Relaxed structures from a DFT study of the N vacancy at the threading screw (c-type) dislocation in AlN (P63mc)

They can include metastable forms and reference structures, such as a clean host or a free molecule. Learned potentials proposed many of the starting structures, and made any amorphous part.

The defect in the dipole's cell (Al336N335, charge +1), relaxed in r2SCAN:
671
Lattice="17.0646 -18.8737 2.4891 20.2065 18.8737 -2.4891 0 0 9.9566" pbc="T T T"
N 26.645 11.686 -1.417
N 17.37 11.685 -1.315
N 15.809 14.367 -1.281
N 20.458 11.695 -1.196
N 23.553 11.697 -1.232
N 18.901 14.407 -1.077
Al 14.23 9.886 -1.015
N 22.005 14.405 -1.039
Al 26.671 9.886 -0.875
Al 15.8 7.221 -0.822
Al 17.35 9.885 -0.758
Al 15.788 12.551 -0.809
N 20.44 17.108 -0.781
Al 25.111 7.2 -0.75
Al 23.561 9.892 -0.689
Al 25.121 12.582 -0.673
Al 17.345 4.503 -0.558
Al 18.899 7.191 -0.646
Al 22.006 7.193 -0.622
Al 20.454 9.887 -0.648
Al 18.901 12.582 -0.608
Al 22.011 12.585 -0.566
Al 20.449 4.499 -0.47
Al 23.561 4.5 -0.526
Al 17.334 15.267 -0.478
Al 20.454 15.276 -0.374
Al 18.898 1.809 -0.237
Al 22.003 1.809 -0.231
N 4.91 4.511 -0.108
Al 1.797 0.887 0.096
Al 4.896 0.887 0.092
N 31.127 1.815 0.05
N 7.978 4.621 0.095
Al 14.119 -0.923 0.195
Al 7.939 0.932 0.249
Al 35.948 0.882 0.15
N 9.333 2.08 0.172
N 32.813 4.499 0.212
Al 26.534 -0.915 0.268
Al 32.754 0.908 0.286
N 9.598 7.215 0.401
Al 15.77 -3.58 0.489
Al 25.08 -3.593 0.512
Al 6.452 3.601 0.48
N 11.159 9.905 0.546
N 11.068 -4.5 0.598
Al 29.548 -1.276 0.644
N 11.158 4.509 0.586
N 29.772 -4.517 0.694
Al 11.062 1.502 0.671
N 29.691 4.511 0.665
Al 12.668 -3.528 0.821
Al 7.978 6.354 0.806
N 12.709 7.21 0.761
Al 26.604 -6.341 0.887
Al 28.08 -3.757 0.932
Al 31.287 3.541 0.899
Al 9.446 3.776 0.881
N 28.184 7.2 0.876
N 14.258 9.905 0.887
N 12.873 1.963 1.035
N 26.633 9.882 1.025
N 7.979 -4.483 1.056
N 26.598 4.525 1.12
N 14.28 4.556 1.095
N 15.816 7.213 1.079
N 25.074 7.202 1.147
N 17.363 9.898 1.141
N 15.813 12.596 1.086
Al 11.134 -6.283 1.177
N 9.563 -1.732 1.222
Al 11.117 6.307 1.166
N 23.54 9.901 1.211
N 25.092 12.599 1.23
Al 9.574 -8.987 1.317
Al 29.735 -6.305 1.283
N 4.902 -4.473 1.35
N 31.264 -1.854 1.263
N 28.067 1.867 1.291
N 17.344 4.474 1.341
Al 29.778 6.296 1.271
N 18.9 7.183 1.254
N 21.991 7.188 1.279
Al 12.672 8.999 1.322
N 20.45 9.896 1.252
N 18.908 12.605 1.291
N 21.999 12.604 1.334
N 20.439 4.475 1.431
N 23.532 4.484 1.375
N 17.358 15.308 1.417
Al 9.568 -3.614 1.51
N 6.428 -1.771 1.529
N 25.04 1.786 1.55
Al 28.223 8.991 1.464
Al 14.224 11.686 1.488
N 20.453 15.304 1.524
Al 8.019 -6.296 1.551
N 15.769 1.748 1.575
Al 12.703 3.682 1.556
Al 28.185 3.703 1.598
Al 14.235 6.344 1.576
Al 26.65 6.327 1.638
Al 15.787 9.004 1.627
Al 31.274 -3.648 1.662
N 3.346 -1.767 1.675
N 34.367 -1.754 1.669
N 18.878 1.769 1.665
N 21.978 1.773 1.671
Al 25.103 8.994 1.719
Al 26.655 11.657 1.666
Al 17.333 6.295 1.813
Al 18.896 8.985 1.804
Al 22.002 8.991 1.836
Al 17.349 11.678 1.761
Al 23.558 11.687 1.847
Al 15.798 14.35 1.777
Al 6.471 -3.606 1.917
Al 29.398 0.8 1.891
Al 15.77 3.606 1.912
Al 20.443 6.293 1.911
Al 23.549 6.301 1.859
Al 20.453 11.683 1.88
N 17.305 -0.931 1.986
N 20.427 -0.923 1.975
N 23.533 -0.922 2.007
N 1.79 0.926 1.997
N 4.897 0.934 1.998
N 35.936 0.927 2.045
Al 25.094 3.623 1.952
Al 18.901 14.375 1.999
Al 22.009 14.378 2.038
Al 3.36 -3.598 2.082
N 14.096 -0.977 2.115
N 26.579 -0.908 2.137
N 7.944 0.946 2.114
Al 18.88 3.6 2.071
Al 21.988 3.604 2.084
Al 7.883 -0.881 2.224
Al 10.671 -0.711 2.204
Al 14.136 0.946 2.184
Al 26.512 0.932 2.239
N 32.746 0.957 2.197
N 18.86 -14.377 2.333
N 18.876 -3.611 2.254
N 21.994 -3.608 2.271
Al 4.893 -0.907 2.339
Al 32.758 -0.934 2.298
Al 17.314 0.909 2.331
Al 20.455 17.068 2.292
N 15.732 -14.381 2.428
N 20.434 -6.293 2.434
N 15.755 -3.619 2.385
N 25.114 -3.602 2.419
Al 1.798 -0.907 2.385
Al 35.949 -0.909 2.393
Al 20.424 0.911 2.363
Al 23.515 0.92 2.353
N 10.974 1.006 2.435
N 6.47 3.626 2.386
N 17.309 -11.691 2.513
N 20.423 -11.677 2.483
N 18.873 -8.99 2.516
N 21.983 -8.972 2.55
N 17.32 -6.301 2.487
N 23.553 -6.292 2.531
N 23.523 -11.639 2.603
N 15.764 -9.005 2.629
N 14.192 -11.683 2.691
N 25.106 -8.98 2.733
N 14.209 -6.34 2.687
N 12.639 -3.681 2.726
Al 15.742 -1.769 2.723
Al 18.869 -1.782 2.659
Al 21.976 -1.779 2.675
Al 3.35 1.785 2.678
N 9.551 3.703 2.74
N 8.025 6.334 2.706
N 26.663 -6.294 2.789
N 28.215 -3.621 2.794
Al 25.054 -1.77 2.799
Al 6.433 1.79 2.775
Al 34.39 1.767 2.802
N 31.267 3.647 2.798
Al 17.311 -15.294 2.88
Al 20.418 -15.292 2.857
N 12.642 -8.992 2.883
Al 20.432 -4.476 2.907
Al 14.199 -15.298 3.048
Al 18.874 -12.596 3.032
N 11.076 -11.677 2.993
Al 17.329 -4.48 2.962
Al 23.538 -4.476 2.991
Al 28.063 -1.79 3.043
Al 9.49 1.857 3.045
Al 4.905 4.49 2.967
Al 15.769 -12.598 3.134
Al 21.97 -12.582 3.078
Al 17.332 -9.899 3.141
Al 20.427 -9.884 3.104
Al 18.883 -7.184 3.066
Al 21.98 -7.172 3.093
N 11.086 -6.301 3.078
N 11.159 6.284 3.067
Al 23.517 -9.862 3.221
N 9.535 -8.987 3.215
Al 15.791 -7.207 3.189
N 29.784 -6.254 3.187
Al 14.244 -4.538 3.172
Al 7.975 4.529 3.226
N 29.738 6.301 3.173
N 12.711 8.98 3.221
Al 14.228 -9.894 3.322
Al 25.078 -7.182 3.275
Al 26.618 -4.488 3.275
Al 12.727 -1.958 3.313
Al 31.367 1.892 3.322
Al 32.876 4.514 3.256
Al 12.665 -12.589 3.379
N 9.425 -3.721 3.38
N 28.193 8.991 3.364
N 14.267 11.682 3.385
Al 26.634 -9.87 3.474
Al 12.681 -7.201 3.474
N 7.958 -6.326 3.451
N 12.67 3.528 3.454
N 28.114 3.709 3.465
N 14.25 6.276 3.47
N 26.616 6.323 3.539
Al 9.565 7.199 3.471
N 15.81 8.98 3.526
Al 11.124 -9.892 3.62
Al 28.189 -7.178 3.589
N 31.337 -3.525 3.573
N 25.084 8.995 3.619
Al 11.124 9.894 3.625
N 26.637 11.673 3.567
Al 11.103 -4.511 3.664
N 29.627 1.095 3.662
Al 11.073 4.501 3.684
N 17.349 6.27 3.712
N 18.91 8.975 3.703
N 22 8.984 3.738
N 17.375 11.675 3.657
N 23.552 11.7 3.747
N 15.847 14.365 3.663
Al 9.569 -7.204 3.835
Al 29.72 -4.481 3.795
N 6.429 -3.573 3.827
N 10.965 -1.37 3.798
N 15.787 3.564 3.803
Al 29.769 4.524 3.755
N 20.447 6.273 3.811
N 23.538 6.279 3.76
N 20.461 11.69 3.781
N 25.08 3.58 3.86
Al 12.662 7.192 3.85
Al 28.219 7.206 3.948
N 18.919 14.393 3.9
N 22.013 14.404 3.939
N 3.34 -3.57 3.982
N 18.888 3.573 3.97
N 21.987 3.574 3.984
Al 14.226 9.882 3.966
N 7.903 -0.864 4.071
N 14.128 0.867 4.098
N 26.541 0.873 4.086
Al 14.198 4.488 4.149
Al 26.664 9.88 4.108
Al 7.97 -4.59 4.172
Al 9.288 -2.051 4.204
N 4.88 -0.874 4.239
N 32.817 -0.86 4.214
N 17.312 0.877 4.224
Al 27.989 1.986 4.158
Al 26.625 4.577 4.236
Al 15.777 7.189 4.156
Al 25.095 7.216 4.232
Al 17.345 9.873 4.218
Al 15.803 12.548 4.159
N 20.473 17.104 4.193
N 1.793 -0.876 4.283
N 35.961 -0.873 4.287
N 20.43 0.881 4.261
N 23.525 0.884 4.253
Al 12.461 1.767 4.255
Al 18.888 7.184 4.33
Al 20.451 9.884 4.33
Al 23.555 9.897 4.291
Al 25.121 12.585 4.306
Al 4.904 -4.5 4.428
Al 17.315 4.492 4.417
Al 21.996 7.194 4.358
Al 18.906 12.572 4.371
Al 22.012 12.585 4.413
Al 20.435 4.497 4.508
Al 23.544 4.504 4.454
Al 17.365 15.253 4.498
Al 31.385 -1.927 4.56
N 15.81 -1.825 4.619
N 18.901 -1.81 4.558
N 22.021 -1.805 4.575
N 3.376 1.811 4.579
Al 15.709 1.802 4.596
Al 20.467 15.273 4.603
Al 6.434 -1.805 4.666
N 25.17 -1.796 4.697
Al 34.407 -1.808 4.703
N 6.514 1.813 4.676
Al 18.863 1.807 4.735
Al 25.077 1.818 4.688
N 34.438 1.818 4.699
N 17.305 -15.263 4.78
N 20.422 -15.26 4.757
N 20.453 -4.494 4.808
Al 3.35 -1.805 4.759
Al 21.978 1.811 4.755
N 14.183 -15.265 4.944
N 18.875 -12.578 4.932
N 17.338 -4.507 4.861
N 23.584 -4.489 4.895
N 28.394 -1.771 4.88
N 9.696 1.861 4.902
N 4.935 4.502 4.87
N 15.756 -12.58 5.034
N 21.986 -12.565 4.98
N 17.329 -9.898 5.041
N 20.439 -9.88 5.006
N 18.889 -7.193 4.967
N 22.005 -7.179 4.994
N 23.549 -9.865 5.12
N 15.79 -7.23 5.089
N 14.27 -4.615 5.068
N 12.916 -2.074 5.146
Al 17.352 -0.883 5.058
Al 20.45 -0.883 5.052
Al 23.568 -0.874 5.09
Al 1.821 0.888 5.075
Al 4.934 0.884 5.081
Al 35.996 0.887 5.123
N 8.056 4.52 5.116
Al 17.307 -17.091 5.187
N 14.208 -9.886 5.222
N 25.125 -7.184 5.172
N 26.72 -4.482 5.164
Al 14.31 -0.927 5.221
Al 26.765 -0.882 5.19
Al 8.127 0.926 5.179
N 31.51 2.03 5.152
N 32.886 4.584 5.156
N 12.644 -12.557 5.272
Al 18.895 -3.578 5.332
Al 22.002 -3.576 5.347
Al 32.945 0.931 5.321
Al 18.87 -14.394 5.41
N 26.672 -9.879 5.372
N 12.651 -7.207 5.376
N 9.611 7.199 5.369
Al 15.765 -14.397 5.505
N 11.092 -9.888 5.52
N 28.244 -7.189 5.485
Al 20.439 -6.274 5.512
Al 15.796 -3.596 5.451
Al 25.114 -3.569 5.509
Al 6.477 3.583 5.474
N 11.158 9.886 5.524
Al 17.329 -11.698 5.59
Al 20.425 -11.685 5.56
Al 18.884 -8.985 5.593
Al 21.979 -8.971 5.63
Al 17.343 -6.287 5.561
Al 23.544 -6.272 5.612
N 11.09 -4.501 5.563
Al 11.187 -1.497 5.649
Al 29.84 1.357 5.607
N 11.179 4.504 5.577
Al 23.514 -11.664 5.69
Al 15.795 -9.006 5.709
N 9.539 -7.199 5.736
N 29.829 -4.483 5.682
N 29.744 4.512 5.651
N 12.706 7.193 5.747
Al 14.229 -11.683 5.764
Al 25.085 -8.977 5.81
Al 14.271 -6.349 5.78
Al 9.579 3.531 5.802
Al 8.017 6.297 5.776
N 28.19 7.208 5.848
Al 26.651 -6.277 5.858
Al 12.803 -3.771 5.855
Al 28.225 -3.495 5.857
Al 31.421 3.72 5.935
N 14.262 9.884 5.864
Al 12.68 -8.995 5.961
N 9.376 -1.957 6.016
N 28.072 1.924 5.983
N 14.269 4.486 6.031
N 26.645 9.902 6.007
Al 11.126 -11.677 6.077
Al 11.132 -6.3 6.142
N 7.967 -4.548 6.076
N 26.625 4.537 6.136
N 15.811 7.188 6.052
N 25.084 7.207 6.132
N 17.371 9.873 6.117
N 15.847 12.539 6.058
N 12.684 1.738 6.195
Al 11.114 6.285 6.156
Al 29.781 6.306 6.247
N 18.905 7.176 6.232
N 20.457 9.891 6.231
N 23.546 9.904 6.191
N 25.105 12.61 6.205
Al 9.576 -8.989 6.293
Al 29.738 -6.282 6.27
N 4.903 -4.467 6.328
N 17.347 4.476 6.32
N 21.999 7.183 6.259
Al 12.674 8.985 6.3
N 18.919 12.593 6.272
N 22.008 12.605 6.313
N 31.427 -1.822 6.388
N 20.45 4.471 6.41
N 23.552 4.47 6.355
Al 28.23 8.999 6.442
N 17.38 15.288 6.403
Al 9.546 -3.676 6.536
N 15.819 1.775 6.5
Al 12.681 3.618 6.486
Al 28.209 3.644 6.549
Al 14.23 6.298 6.53
Al 14.237 11.665 6.457
N 20.468 15.302 6.502
Al 8.014 -6.337 6.553
N 34.467 -1.781 6.605
N 6.479 -1.743 6.562
N 25.141 1.743 6.589
N 18.9 1.77 6.636
Al 26.664 6.334 6.629
Al 15.788 8.984 6.6
Al 26.679 11.689 6.644
Al 31.335 -3.693 6.672
N 3.368 -1.764 6.66
N 22.01 1.768 6.655
Al 25.113 9.003 6.698
Al 17.367 11.648 6.742
Al 17.337 6.293 6.791
Al 23.56 6.294 6.835
Al 18.904 8.976 6.783
Al 22.01 8.988 6.815
Al 23.57 11.692 6.824
Al 15.851 14.272 6.775
Al 6.478 -3.6 6.897
Al 15.778 3.609 6.889
Al 25.123 3.605 6.934
Al 20.45 6.289 6.89
Al 20.464 11.679 6.86
N 17.351 -0.93 6.963
N 20.458 -0.924 6.952
N 23.583 -0.931 6.983
N 1.818 0.927 6.976
N 4.942 0.935 6.976
N 35.984 0.927 7.027
Al 18.89 3.601 7.046
Al 18.92 14.366 6.978
Al 22.024 14.379 7.016
N 17.324 -17.061 7.087
Al 3.368 -3.596 7.064
N 26.806 -0.995 7.112
N 14.306 -0.94 7.086
N 8.151 0.981 7.1
Al 22.003 3.599 7.064
N 18.892 -3.612 7.233
N 22.008 -3.612 7.247
Al 8.113 -0.941 7.168
Al 30.231 -0.78 7.221
Al 11.574 0.721 7.177
Al 14.364 0.886 7.195
Al 26.776 0.937 7.182
N 32.932 0.917 7.187
N 18.877 -14.375 7.312
Al 4.934 -0.905 7.322
Al 33.016 -0.91 7.342
Al 17.354 0.911 7.305
Al 20.45 0.91 7.34
Al 23.568 0.91 7.326
Al 20.475 17.066 7.276
N 15.761 -14.369 7.405
N 20.441 -6.296 7.413
N 15.779 -3.621 7.357
N 25.129 -3.618 7.403
N 11.277 -0.996 7.409
Al 1.824 -0.906 7.365
Al 36.007 -0.911 7.374
N 29.957 0.923 7.365
N 6.492 3.622 7.37
N 17.321 -11.686 7.491
N 20.435 -11.682 7.462
N 18.88 -8.991 7.494
N 21.991 -8.983 7.529
N 17.329 -6.303 7.463
N 23.557 -6.297 7.511
N 23.546 -11.672 7.586
N 15.772 -8.996 7.609
Al 18.898 -1.782 7.64
Al 22.005 -1.781 7.649
N 14.214 -11.656 7.665
N 25.107 -8.997 7.707
N 14.226 -6.326 7.681
N 26.665 -6.333 7.748
N 12.698 -3.696 7.714
Al 15.816 -1.786 7.744
Al 25.131 -1.769 7.729
Al 3.377 1.786 7.653
Al 6.505 1.772 7.71
N 9.608 3.685 7.707
N 8.037 6.341 7.668
Al 20.435 -15.293 7.834
N 28.236 -3.685 7.759
Al 34.451 1.785 7.815
N 31.322 3.646 7.806
Al 17.33 -15.291 7.858
N 12.647 -8.983 7.861
Al 17.343 -4.485 7.937
Al 20.442 -4.479 7.885
Al 4.917 4.482 7.949
Al 14.232 -15.277 8.011
Al 18.882 -12.595 8.011
N 11.088 -11.664 7.979
Al 18.888 -7.186 8.044
N 11.09 -6.276 8.043
Al 23.544 -4.478 7.974
Al 12.758 -1.85 8.018
Al 15.781 -12.588 8.11
Al 21.981 -12.592 8.06
Al 17.338 -9.896 8.121
Al 20.432 -9.888 8.083
Al 21.984 -7.179 8.072
Al 31.339 1.804 8.11
N 11.162 6.304 8.058
N 29.736 6.275 8.146
Al 23.526 -9.885 8.196
N 9.54 -8.969 8.194
Al 15.801 -7.201 8.177
Al 25.079 -7.201 8.245
N 29.784 -6.3 8.169
Al 14.273 -4.522 8.2
Al 26.629 -4.537 8.214
Al 8.003 4.54 8.155
N 12.713 8.988 8.199
Al 14.237 -9.877 8.303
Al 28.127 -1.968 8.331
Al 9.519 1.962 8.295
Al 32.9 4.503 8.276
N 28.196 8.982 8.342
Al 12.699 -12.545 8.363
Al 26.634 -9.889 8.449
Al 12.684 -7.19 8.448
N 7.998 -6.269 8.448
N 9.578 -3.52 8.434
N 12.822 3.726 8.356
N 14.29 6.331 8.431
N 14.266 11.679 8.358
N 31.442 -3.739 8.527
N 28.189 3.521 8.467
N 26.644 6.284 8.525
Al 9.566 7.199 8.454
N 15.821 8.998 8.501
Al 11.127 -9.879 8.601
Al 28.186 -7.2 8.569
Al 11.145 4.513 8.643
N 25.095 8.987 8.596
Al 11.121 9.883 8.603
Al 11.175 -4.494 8.661
Al 29.796 4.49 8.727
N 17.362 6.28 8.694
N 23.548 6.274 8.735
N 18.913 8.98 8.684
N 22.004 8.984 8.715
Al 9.587 -7.185 8.826
Al 29.756 -4.526 8.761
N 6.46 -3.558 8.788
N 29.882 -1.416 8.8
N 11.281 1.376 8.775
N 15.819 3.578 8.799
N 25.097 3.566 8.828
N 20.456 6.275 8.789
Al 12.679 7.206 8.816
N 18.907 3.574 8.945
Al 28.229 7.195 8.934
N 3.36 -3.568 8.963
N 14.342 0.869 9.043
N 22.001 3.574 8.963
Al 8.051 -4.482 9.13
N 8.12 -0.861 9.083
N 26.709 0.844 9.11
Al 14.279 4.594 9.148
Al 9.787 -1.762 9.24
N 4.934 -0.872 9.215
N 32.923 -0.91 9.202
N 17.366 0.877 9.204
N 20.452 0.88 9.238
N 23.556 0.874 9.218
Al 12.959 2.055 9.179
Al 26.667 4.513 9.188
N 1.813 -0.878 9.264
N 35.983 -0.882 9.275
Al 4.935 -4.488 9.404
Al 31.516 -2.063 9.354
Al 28.234 1.862 9.371
N 18.868 -1.809 9.541
N 21.978 -1.811 9.548
Al 6.539 -1.798 9.582
N 15.731 -1.809 9.646
N 25.056 -1.822 9.626
N 3.345 1.813 9.552
N 6.437 1.829 9.606
Al 15.814 1.809 9.636
Al 25.128 1.81 9.608
N 20.435 -15.259 9.734
Al 3.384 -1.803 9.73
Al 34.449 -1.825 9.729
N 34.347 1.799 9.717
N 17.318 -15.261 9.759
N 17.31 -4.5 9.84
N 20.433 -4.496 9.786
N 14.204 -15.26 9.915
N 18.876 -12.575 9.911
N 18.876 -7.19 9.946
N 23.548 -4.504 9.875
N 12.549 -1.857 9.875
N 15.76 -12.574 10.011
N 21.989 -12.573 9.96
N 17.321 -9.889 10.021
N 20.433 -9.882 9.984
N 21.99 -7.186 9.972
Al 17.311 -0.881 10.047
Al 20.423 -0.883 10.03
N 23.539 -9.877 10.094
N 15.764 -7.201 10.074
N 25.092 -7.223 10.145
N 26.616 -4.612 10.113
N 14.19 -4.517 10.091
Al 23.51 -0.879 10.056
Al 17.334 -17.088 10.17
N 14.204 -9.882 10.203
N 27.913 -2.081 10.161
N 12.654 -12.567 10.263
N 12.636 -7.198 10.346
Al 18.875 -3.578 10.31
Al 21.979 -3.578 10.326
Al 18.88 -14.392 10.389
N 26.666 -9.885 10.351
Al 15.776 -14.39 10.481
Al 20.427 -11.687 10.539
N 11.089 -9.892 10.499
N 28.224 -7.207 10.472
Al 17.329 -6.28 10.544
Al 20.428 -6.275 10.49
Al 17.329 -11.692 10.569
Al 18.879 -8.983 10.572
Al 21.974 -8.975 10.605
Al 23.529 -6.284 10.586
Al 14.233 -11.68 10.749
Al 23.517 -11.67 10.66
Al 15.784 -8.99 10.688
N 9.542 -7.192 10.723
Al 25.071 -8.997 10.788
Al 14.229 -6.295 10.752
Al 12.676 -8.987 10.939
Al 11.123 -11.686 11.052
N 17.29 -17.066 12.071
